Relaxed structures: P41212 SiO2(100) on F-43m ZnTe(110)

3 cells of SiO2(100) on 4 of ZnTe(110), with [011] along [1-10]; the film is strained by +2.5% and +0.3% in the plane and −0.3% along its normal. The learned potential PET-MAD placed the film on the substrate, for up to three pairs of terminations. DFT then relaxed up to 6 Å on each side of the interface, with the rest of the substrate held and the rest of the film rigid, and the same atoms of each slab alone.

The interface (96 O, 48 Si, 36 Te and 36 Zn atoms), relaxed in r2SCAN+rVV10:
216
Lattice="8.606 0 0 0 12.1707 0 0 0 51.2" pbc="T T F"
Te 2.148 4.4 6.71
Te 6.451 4.4 6.71
Te 2.148 10.485 6.71
Te 6.451 10.485 6.71
Zn 4.298 5.62 7.438
Zn 8.601 5.62 7.438
Zn 4.298 11.705 7.438
Zn 8.601 11.705 7.438
Zn 2.15 3.059 8.97
Zn 6.453 3.059 8.97
Zn 2.15 9.144 8.97
Zn 6.453 9.144 8.97
Te 4.3 1.528 9.075
Te 8.603 1.528 9.075
Te 4.3 7.613 9.075
Te 8.603 7.613 9.075
Te 2.152 4.547 11.179
Te 6.455 4.547 11.179
Zn 0.001 6.075 11.222
Zn 4.304 6.075 11.222
Te 2.152 10.633 11.179
Te 6.455 10.633 11.179
Zn 0.001 12.16 11.222
Zn 4.304 12.16 11.222
Te 0 1.521 13.345
Te 4.303 1.521 13.345
Zn 2.151 3.043 13.345
Zn 6.455 3.043 13.345
Te 0 7.607 13.345
Te 4.303 7.607 13.345
Zn 2.151 9.128 13.345
Zn 6.455 9.128 13.345
Zn 0 0 15.496
Zn 4.303 0 15.496
Te 2.151 4.564 15.496
Te 6.455 4.564 15.496
Zn 0 6.085 15.496
Zn 4.303 6.085 15.496
Te 2.151 10.649 15.496
Te 6.455 10.649 15.496
Te 0 1.521 17.648
Te 4.303 1.521 17.648
Zn 2.151 3.043 17.648
Zn 6.455 3.043 17.648
Te 0 7.607 17.648
Te 4.303 7.607 17.648
Zn 2.151 9.128 17.648
Zn 6.455 9.128 17.648
Zn 8.54 6.021 19.74
Te 2.174 10.697 19.735
Zn 0.012 0.044 19.846
Zn 4.321 0.043 19.808
Te 6.44 4.462 19.85
Te 2.135 4.589 19.797
Zn 4.343 6.048 19.773
Te 6.46 10.686 19.834
Zn 2.172 9.039 21.737
Te 8.565 7.637 21.781
Te 4.351 7.531 21.915
Te 4.229 1.608 21.961
Zn 2.095 3.123 21.976
Zn 6.393 9.14 21.992
Te 0.062 1.477 22.08
Zn 6.512 2.949 22.067
Zn 3.844 11.77 23.529
Te 6.719 4.821 23.943
Te 2.283 4.747 24.112
Te 2.068 10.046 24.056
Te 6.324 10.959 24.079
Zn 0.271 11.926 24.141
Zn 0.237 6.699 24.191
Zn 4.47 6.248 24.266
O 7.122 3.824 25.62
O 4.379 7.417 25.68
O 0.95 0.406 25.75
O 3.703 12.153 26.042
Si 8.096 7.481 26.271
Si 5.044 11.266 26.312
O 6.77 8.427 26.388
Si 2.305 3.711 26.461
Si 2.239 0.57 26.634
O 2.588 2.161 26.689
Si 5.181 8.275 26.733
O 4.622 9.822 26.822
O 0.85 4.175 26.921
Si 7.874 4.506 26.906
O 7.608 6.08 26.975
O 0.651 8.144 27.193
O 6.13 12.057 27.199
O 3.496 4.427 27.288
O 2.032 12.126 28.13
O 7.312 3.922 28.263
O 4.982 7.756 28.258
Si 1.132 8.169 28.732
Si 6.784 12.135 28.692
Si 3.905 4.116 28.841
O 8.144 11.269 28.757
O 2.408 7.175 28.879
O 7.179 1.469 29.102
O 5.033 2.978 29.053
O 1.601 9.678 29.08
Si 1.122 11.219 29.13
Si 6.628 2.962 29.325
Si 3.97 7.05 29.28
O 4.427 5.506 29.435
O 2.589 3.604 29.617
O 8.502 7.686 29.668
O 5.601 11.624 29.66
O 1.335 11.724 30.654
O 7.027 3.506 30.786
O 4.138 7.66 30.754
Si 2.17 3.509 31.172
Si 7.907 7.566 31.172
Si 5.038 11.623 31.172
O 3.756 0.411 31.371
O 0.887 4.468 31.371
O 6.625 8.524 31.371
O 1.701 1.998 31.492
O 7.439 6.055 31.492
O 4.57 10.111 31.492
Si 2.173 0.467 31.689
Si 7.91 4.524 31.689
Si 5.042 8.581 31.689
O 3.388 3.99 32.117
O 0.519 8.047 32.117
O 6.256 12.104 32.117
O 1.886 0.018 33.211
O 7.623 4.075 33.211
O 4.755 8.132 33.211
Si 6.771 0.048 33.641
Si 3.902 4.105 33.641
Si 1.033 8.162 33.641
O 5.183 3.143 33.84
O 2.314 7.2 33.84
O 8.051 11.257 33.84
O 7.241 1.558 33.962
O 4.372 5.615 33.962
O 1.504 9.672 33.962
Si 6.766 3.088 34.158
Si 3.897 7.145 34.158
Si 1.028 11.202 34.158
O 2.684 3.625 34.586
O 8.421 7.682 34.586
O 5.552 11.739 34.586
O 7.051 3.539 35.679
O 4.182 7.596 35.679
O 1.314 11.653 35.679
Si 2.17 3.509 36.11
Si 7.907 7.566 36.11
Si 5.038 11.623 36.11
O 3.756 0.411 36.309
O 0.887 4.468 36.309
O 6.625 8.524 36.309
O 1.701 1.998 36.43
O 7.439 6.055 36.43
O 4.57 10.111 36.43
Si 2.173 0.467 36.626
Si 7.91 4.524 36.626
Si 5.042 8.581 36.626
O 3.388 3.99 37.055
O 0.519 8.047 37.055
O 6.256 12.104 37.055
O 1.886 0.018 38.149
O 7.623 4.075 38.149
O 4.755 8.132 38.149
Si 6.771 0.048 38.578
Si 3.902 4.105 38.578
Si 1.033 8.162 38.578
O 5.183 3.143 38.778
O 2.314 7.2 38.778
O 8.051 11.257 38.778
O 7.241 1.558 38.9
O 4.372 5.615 38.9
O 1.504 9.672 38.9
Si 6.766 3.088 39.096
Si 3.897 7.145 39.096
Si 1.028 11.202 39.096
O 2.684 3.625 39.524
O 8.421 7.682 39.524
O 5.552 11.739 39.524
O 7.061 3.522 40.636
O 4.193 7.579 40.636
O 1.324 11.636 40.636
Si 2.201 3.511 41.058
Si 7.939 7.568 41.058
Si 5.07 11.625 41.058
O 3.778 0.412 41.266
O 1.696 1.998 41.342
O 0.909 4.469 41.266
O 7.433 6.055 41.342
O 6.647 8.526 41.266
O 4.564 10.112 41.342
Si 2.203 0.494 41.536
Si 7.94 4.551 41.536
Si 5.072 8.608 41.536
O 3.45 3.967 41.958
O 0.581 8.024 41.958
O 6.318 12.081 41.958
O 7.576 4.044 43.063
O 4.708 8.101 43.063
O 1.839 12.158 43.063
Si 6.633 2.859 43.493
Si 3.764 6.916 43.493
Si 0.896 10.973 43.493
Si 3.691 3.962 43.6
Si 0.823 8.019 43.6
Si 6.56 12.076 43.6
O 5.117 3.07 43.744
O 2.248 7.126 43.744
O 7.986 11.183 43.744
O 7.262 1.461 43.773
O 4.394 5.518 43.773
O 1.525 9.574 43.773
O 2.515 3.574 44.481
O 8.252 7.631 44.481
O 5.384 11.688 44.481

The strained slab of P41212 SiO2(100) alone (96 O and 48 Si atoms), relaxed in r2SCAN+rVV10:
144
Lattice="8.606 0 0 0 12.1707 0 0 0 32" pbc="T T F"
O 6.934 3.291 6.773
O 4.078 7.333 6.778
O 1.189 11.404 6.77
O 1.654 1.902 7.346
O 7.392 5.96 7.344
O 4.515 10.012 7.341
O 3.672 0.384 7.373
O 0.806 4.448 7.373
O 6.548 8.508 7.37
Si 1.979 0.264 7.562
Si 1.939 3.405 7.585
Si 7.72 4.323 7.564
Si 7.678 7.462 7.582
Si 4.856 8.377 7.564
Si 4.806 11.512 7.584
O 3.349 3.914 8.06
O 0.482 7.972 8.058
O 6.216 12.024 8.058
O 1.908 0.126 9.219
O 7.646 4.184 9.22
O 4.779 8.242 9.221
Si 6.81 0.069 9.576
Si 3.943 4.127 9.579
Si 1.074 8.185 9.577
O 7.256 1.586 9.84
O 5.196 3.158 9.803
O 4.388 5.644 9.843
O 2.328 7.218 9.799
O 1.519 9.702 9.84
O 8.063 11.273 9.802
Si 6.792 3.123 10.075
Si 3.924 7.181 10.075
Si 1.053 11.238 10.075
O 2.687 3.649 10.492
O 8.425 7.706 10.492
O 5.555 11.763 10.492
O 7.059 3.504 11.626
O 4.19 7.561 11.627
O 1.321 11.618 11.627
Si 2.177 3.502 12.026
Si 7.915 7.559 12.026
Si 5.046 11.616 12.026
O 3.763 0.403 12.225
O 0.895 4.46 12.225
O 6.632 8.517 12.225
O 1.709 1.991 12.346
O 7.446 6.048 12.346
O 4.577 10.104 12.346
Si 2.18 0.46 12.542
Si 7.918 4.517 12.542
Si 5.049 8.574 12.542
O 3.395 3.983 12.97
O 0.526 8.04 12.97
O 6.263 12.097 12.97
O 1.894 0.011 14.064
O 7.631 4.068 14.064
O 4.762 8.125 14.064
Si 6.778 0.041 14.494
Si 3.909 4.098 14.494
Si 1.041 8.155 14.494
O 5.19 3.136 14.694
O 2.321 7.193 14.694
O 8.059 11.25 14.694
O 7.248 1.551 14.816
O 4.38 5.608 14.816
O 1.511 9.665 14.816
Si 6.773 3.081 15.011
Si 3.904 7.138 15.011
Si 1.036 11.195 15.011
O 2.691 3.618 15.439
O 8.428 7.675 15.439
O 5.56 11.731 15.439
O 7.059 3.532 16.533
O 4.19 7.589 16.533
O 1.321 11.646 16.533
Si 2.177 3.502 16.964
Si 7.915 7.559 16.964
Si 5.046 11.616 16.964
O 3.763 0.403 17.163
O 0.895 4.46 17.163
O 6.632 8.517 17.163
O 1.709 1.991 17.284
O 7.446 6.048 17.284
O 4.577 10.104 17.284
Si 2.18 0.46 17.48
Si 7.918 4.517 17.48
Si 5.049 8.574 17.48
O 3.395 3.983 17.908
O 0.526 8.04 17.908
O 6.263 12.097 17.908
O 1.894 0.011 19.002
O 7.631 4.068 19.002
O 4.762 8.125 19.002
Si 6.778 0.041 19.432
Si 3.909 4.098 19.432
Si 1.041 8.155 19.432
O 5.19 3.136 19.632
O 2.321 7.193 19.632
O 8.059 11.25 19.632
O 7.248 1.551 19.754
O 4.38 5.608 19.754
O 1.511 9.665 19.754
Si 6.773 3.081 19.949
Si 3.904 7.138 19.949
Si 1.036 11.195 19.949
O 2.691 3.618 20.377
O 8.428 7.675 20.377
O 5.56 11.731 20.377
O 7.069 3.515 21.489
O 4.2 7.572 21.489
O 1.331 11.629 21.489
Si 2.209 3.504 21.912
Si 7.946 7.561 21.912
Si 5.078 11.618 21.912
O 3.785 0.405 22.119
O 0.917 4.462 22.119
O 6.654 8.519 22.119
O 1.703 1.991 22.195
O 7.441 6.048 22.195
O 4.572 10.105 22.195
Si 2.21 0.487 22.39
Si 7.948 4.544 22.39
Si 5.079 8.601 22.39
O 3.457 3.96 22.812
O 0.588 8.017 22.812
O 6.326 12.074 22.812
O 7.584 4.037 23.916
O 4.715 8.094 23.916
O 1.847 12.151 23.916
Si 6.641 2.852 24.347
Si 3.772 6.909 24.347
Si 0.903 10.966 24.347
Si 3.699 3.955 24.454
Si 0.83 8.012 24.454
Si 6.567 12.068 24.454
O 7.27 1.454 24.626
O 5.124 3.062 24.598
O 4.401 5.51 24.626
O 2.256 7.119 24.598
O 1.532 9.567 24.626
O 7.993 11.176 24.598
O 2.522 3.567 25.335
O 8.26 7.624 25.335
O 5.391 11.681 25.335

The interface (96 O, 48 Si, 36 Te and 36 Zn atoms), relaxed in r2SCAN+rVV10:
216
Lattice="8.606 0 0 0 12.1707 0 0 0 51.84" pbc="T T F"
Te 2.148 4.4 6.513
Te 6.451 4.4 6.513
Te 2.148 10.485 6.513
Te 6.451 10.485 6.513
Zn 4.298 5.62 7.242
Zn 8.601 5.62 7.242
Zn 4.298 11.705 7.242
Zn 8.601 11.705 7.242
Zn 2.15 3.059 8.774
Zn 6.453 3.059 8.774
Zn 2.15 9.144 8.774
Zn 6.453 9.144 8.774
Te 4.3 1.528 8.879
Te 8.603 1.528 8.879
Te 4.3 7.613 8.879
Te 8.603 7.613 8.879
Te 2.152 4.547 10.982
Te 6.455 4.547 10.982
Zn 0.001 6.075 11.026
Zn 4.304 6.075 11.026
Te 2.152 10.633 10.982
Te 6.455 10.633 10.982
Zn 0.001 12.16 11.026
Zn 4.304 12.16 11.026
Te 0 1.521 13.149
Te 4.303 1.521 13.149
Zn 2.151 3.043 13.149
Zn 6.455 3.043 13.149
Te 0 7.607 13.149
Te 4.303 7.607 13.149
Zn 2.151 9.128 13.149
Zn 6.455 9.128 13.149
Zn 0 0 15.3
Zn 4.303 0 15.3
Te 2.151 4.564 15.3
Te 6.455 4.564 15.3
Zn 0 6.085 15.3
Zn 4.303 6.085 15.3
Te 2.151 10.649 15.3
Te 6.455 10.649 15.3
Te 0 1.521 17.452
Te 4.303 1.521 17.452
Zn 2.151 3.043 17.452
Zn 6.455 3.043 17.452
Te 0 7.607 17.452
Te 4.303 7.607 17.452
Zn 2.151 9.128 17.452
Zn 6.455 9.128 17.452
Zn 0.005 6.017 19.516
Zn 4.301 0.028 19.632
Zn 8.59 0.025 19.598
Te 6.471 4.502 19.556
Zn 4.356 6.061 19.607
Te 2.134 10.685 19.555
Te 2.191 4.558 19.693
Te 6.457 10.664 19.704
Te 8.54 7.511 21.624
Zn 2.099 9.023 21.553
Zn 6.455 2.928 21.683
Te 4.358 7.708 21.691
Te 4.251 1.5 21.832
Te 0.088 1.552 21.754
Zn 2.179 3.137 21.98
Zn 6.549 9.225 22.001
Te 6.114 4.873 23.412
Zn 0.619 11.896 23.551
Zn 3.751 11.921 23.776
Zn 8.467 6.104 23.898
Te 2.18 9.85 23.962
Zn 4.189 7.032 24.223
Te 6.505 11.183 24.163
Te 2.006 4.654 24.271
O 2.19 0.744 24.596
O 5.342 3.572 24.692
O 8.037 7.731 24.731
Si 1.801 0.505 26.136
O 0.478 11.746 26.247
Si 5.021 3.818 26.252
Si 7.824 7.929 26.278
Si 2.122 3.339 26.532
Si 4.867 6.943 26.494
Si 7.661 11.028 26.464
O 3.688 2.959 26.607
O 1.323 1.951 26.726
O 4.728 5.328 26.717
O 6.416 7.311 26.785
O 7.855 9.484 26.779
O 3.034 11.97 26.929
O 6.279 3.235 27.056
O 0.438 7.235 27.118
O 1.646 4.278 27.735
O 4.022 7.639 27.7
O 6.935 11.771 27.691
Si 3.562 11.654 28.432
Si 6.624 3.385 28.622
O 4.064 10.121 28.645
Si 0.782 7.55 28.661
O 4.78 0.492 28.785
O 7.801 4.48 28.764
Si 3.546 8.596 28.905
O 1.927 8.663 28.865
Si 6.386 0.431 28.97
Si 0.774 4.673 29.04
O 7.058 1.899 29.083
O 5.291 3.87 29.404
O 1.231 6.174 29.374
O 8.03 8.029 29.374
O 2.304 11.981 29.378
O 1.054 3.837 30.371
O 3.988 8.012 30.359
O 6.721 11.928 30.385
Si 4.711 3.968 30.91
Si 7.58 8.025 30.91
Si 1.842 12.082 30.91
O 3.428 3.009 31.109
O 6.297 7.066 31.109
O 0.56 11.123 31.109
O 1.374 1.422 31.23
O 4.242 5.479 31.23
O 7.111 9.536 31.23
Si 1.846 2.953 31.426
Si 4.714 7.01 31.426
Si 7.583 11.066 31.426
O 5.929 3.487 31.855
O 0.191 7.544 31.855
O 3.06 11.601 31.855
O 1.559 3.401 32.949
O 4.427 7.458 32.949
O 7.296 11.515 32.949
Si 6.443 3.372 33.379
Si 0.706 7.429 33.379
Si 3.575 11.486 33.379
O 4.855 0.277 33.578
O 7.724 4.333 33.578
O 1.986 8.39 33.578
O 6.913 1.861 33.7
O 1.176 5.918 33.7
O 4.045 9.975 33.7
Si 6.438 0.332 33.896
Si 0.701 4.389 33.896
Si 3.569 8.445 33.896
O 5.225 3.852 34.324
O 8.094 7.909 34.324
O 2.356 11.966 34.324
O 0.986 3.937 35.417
O 3.855 7.994 35.417
O 6.724 12.051 35.417
Si 4.711 3.968 35.848
Si 7.58 8.025 35.848
Si 1.842 12.082 35.848
O 3.428 3.009 36.047
O 6.297 7.066 36.047
O 0.56 11.123 36.047
O 1.374 1.422 36.168
O 4.242 5.479 36.168
O 7.111 9.536 36.168
Si 1.846 2.953 36.364
Si 4.714 7.01 36.364
Si 7.583 11.066 36.364
O 5.929 3.487 36.793
O 0.191 7.544 36.793
O 3.06 11.601 36.793
O 1.559 3.401 37.886
O 4.427 7.458 37.886
O 7.296 11.515 37.886
Si 6.443 3.372 38.317
Si 0.706 7.429 38.317
Si 3.575 11.486 38.317
O 4.855 0.277 38.516
O 7.724 4.333 38.516
O 1.986 8.39 38.516
O 6.913 1.861 38.638
O 1.176 5.918 38.638
O 4.045 9.975 38.638
Si 6.438 0.332 38.834
Si 0.701 4.389 38.834
Si 3.569 8.445 38.834
O 5.225 3.852 39.262
O 8.094 7.909 39.262
O 2.356 11.966 39.262
O 0.93 3.958 40.377
O 3.799 8.015 40.377
O 6.668 12.072 40.377
Si 4.564 3.983 40.714
Si 7.433 8.04 40.714
Si 1.696 12.097 40.714
O 3.348 2.949 40.839
O 6.216 7.006 40.839
O 0.479 11.063 40.839
O 1.214 1.429 40.991
O 4.083 5.486 40.991
O 6.952 9.543 40.991
Si 1.788 2.92 41.282
Si 4.656 6.977 41.282
Si 7.525 11.034 41.282
O 5.69 3.583 41.834
O 8.559 7.64 41.834
O 2.821 11.697 41.834
Si 6.927 3.238 42.729
Si 1.19 7.295 42.729
Si 4.058 11.352 42.729
O 1.636 3.28 42.827
O 4.505 7.337 42.827
O 7.373 11.394 42.827
O 5.034 0.343 43.067
O 7.178 1.772 43.138
O 7.902 4.4 43.067
O 1.44 5.828 43.138
O 2.165 8.457 43.067
O 4.309 9.885 43.138
Si 6.605 0.308 43.805
Si 0.868 4.365 43.805
Si 3.737 8.422 43.805
O 6.614 0.22 45.313
O 0.876 4.277 45.313
O 3.745 8.334 45.313

The strained slab of P41212 SiO2(100) alone (96 O and 48 Si atoms), relaxed in r2SCAN+rVV10:
144
Lattice="8.606 0 0 0 12.1707 0 0 0 34.56" pbc="T T F"
O 8.191 8.486 6.932
O 4.692 3.169 7.089
O 1.857 1.753 8.1
Si 7.85 8.104 8.355
Si 4.73 3.68 8.512
O 4.439 5.375 8.746
O 6.468 7.191 8.678
O 0.584 11.549 8.692
Si 1.787 0.438 9.059
Si 5.108 6.681 9.2
O 7.4 9.506 9.293
Si 7.894 10.963 9.339
O 6.131 3.544 9.41
O 0.322 7.424 9.392
O 3.078 11.668 9.366
Si 2.063 2.703 9.473
O 3.585 3.132 9.607
O 1.107 3.898 9.971
O 4.351 7.533 10.283
O 7.12 11.939 10.265
O 1.59 1.391 10.398
Si 0.761 7.489 10.923
Si 3.623 11.491 10.891
Si 6.461 3.528 10.96
O 2.016 8.518 11.1
O 4.207 9.992 11.099
O 4.785 0.4 11.21
O 7.628 4.588 11.339
Si 0.637 4.554 11.374
Si 3.605 8.515 11.355
Si 6.358 0.545 11.487
O 6.893 2.045 11.478
O 1.246 6.047 11.457
O 5.167 3.968 11.813
O 8.111 7.991 11.819
O 2.377 11.69 11.881
O 1.076 3.829 12.753
O 3.928 7.993 12.843
O 6.742 12.015 12.873
Si 4.713 3.964 13.343
Si 7.582 8.021 13.343
Si 1.844 12.078 13.343
O 3.43 3.006 13.542
O 6.299 7.063 13.542
O 0.562 11.12 13.542
O 1.376 1.419 13.663
O 4.244 5.476 13.663
O 7.113 9.532 13.663
Si 1.847 2.949 13.859
Si 4.716 7.006 13.859
Si 7.585 11.063 13.859
O 5.931 3.483 14.287
O 0.193 7.54 14.287
O 3.062 11.597 14.287
O 1.561 3.398 15.381
O 4.429 7.455 15.381
O 7.298 11.512 15.381
Si 6.445 3.368 15.811
Si 0.708 7.425 15.811
Si 3.576 11.482 15.811
O 4.857 0.273 16.011
O 7.726 4.33 16.011
O 1.988 8.387 16.011
O 6.915 1.858 16.133
O 1.178 5.915 16.133
O 4.047 9.972 16.133
Si 6.44 0.328 16.328
Si 0.703 4.385 16.328
Si 3.571 8.442 16.328
O 5.227 3.848 16.756
O 8.095 7.905 16.756
O 2.358 11.962 16.756
O 0.988 3.934 17.85
O 3.857 7.991 17.85
O 6.726 12.048 17.85
Si 4.713 3.964 18.281
Si 7.582 8.021 18.281
Si 1.844 12.078 18.281
O 3.43 3.006 18.48
O 6.299 7.063 18.48
O 0.562 11.12 18.48
O 1.376 1.419 18.601
O 4.244 5.476 18.601
O 7.113 9.532 18.601
Si 1.847 2.949 18.797
Si 4.716 7.006 18.797
Si 7.585 11.063 18.797
O 5.931 3.483 19.226
O 0.193 7.54 19.226
O 3.062 11.597 19.226
O 1.561 3.398 20.319
O 4.429 7.455 20.319
O 7.298 11.512 20.319
Si 6.445 3.368 20.749
Si 0.708 7.425 20.749
Si 3.576 11.482 20.749
O 4.857 0.273 20.949
O 7.726 4.33 20.949
O 1.988 8.387 20.949
O 6.915 1.858 21.071
O 1.178 5.915 21.071
O 4.047 9.972 21.071
Si 6.44 0.328 21.266
Si 0.703 4.385 21.266
Si 3.571 8.442 21.266
O 5.227 3.848 21.694
O 8.095 7.905 21.694
O 2.358 11.962 21.694
O 0.932 3.954 22.809
O 3.801 8.011 22.809
O 6.67 12.068 22.809
Si 4.566 3.98 23.147
Si 7.435 8.037 23.147
Si 1.698 12.094 23.147
O 3.349 2.946 23.271
O 6.218 7.003 23.271
O 0.481 11.06 23.271
O 1.216 1.426 23.424
O 4.085 5.483 23.424
O 6.954 9.54 23.424
Si 1.79 2.917 23.715
Si 4.658 6.973 23.715
Si 7.527 11.03 23.715
O 5.692 3.58 24.266
O 8.561 7.637 24.266
O 2.823 11.694 24.266
Si 6.929 3.235 25.161
Si 1.191 7.292 25.161
Si 4.06 11.349 25.161
O 1.638 3.276 25.26
O 4.507 7.333 25.26
O 7.375 11.39 25.26
O 5.036 0.34 25.499
O 7.904 4.396 25.499
O 2.167 8.453 25.499
O 7.179 1.768 25.571
O 1.442 5.825 25.571
O 4.311 9.882 25.571
Si 6.607 0.305 26.238
Si 0.87 4.362 26.238
Si 3.739 8.418 26.238
O 6.615 0.216 27.746
O 0.878 4.273 27.746
O 3.747 8.33 27.746
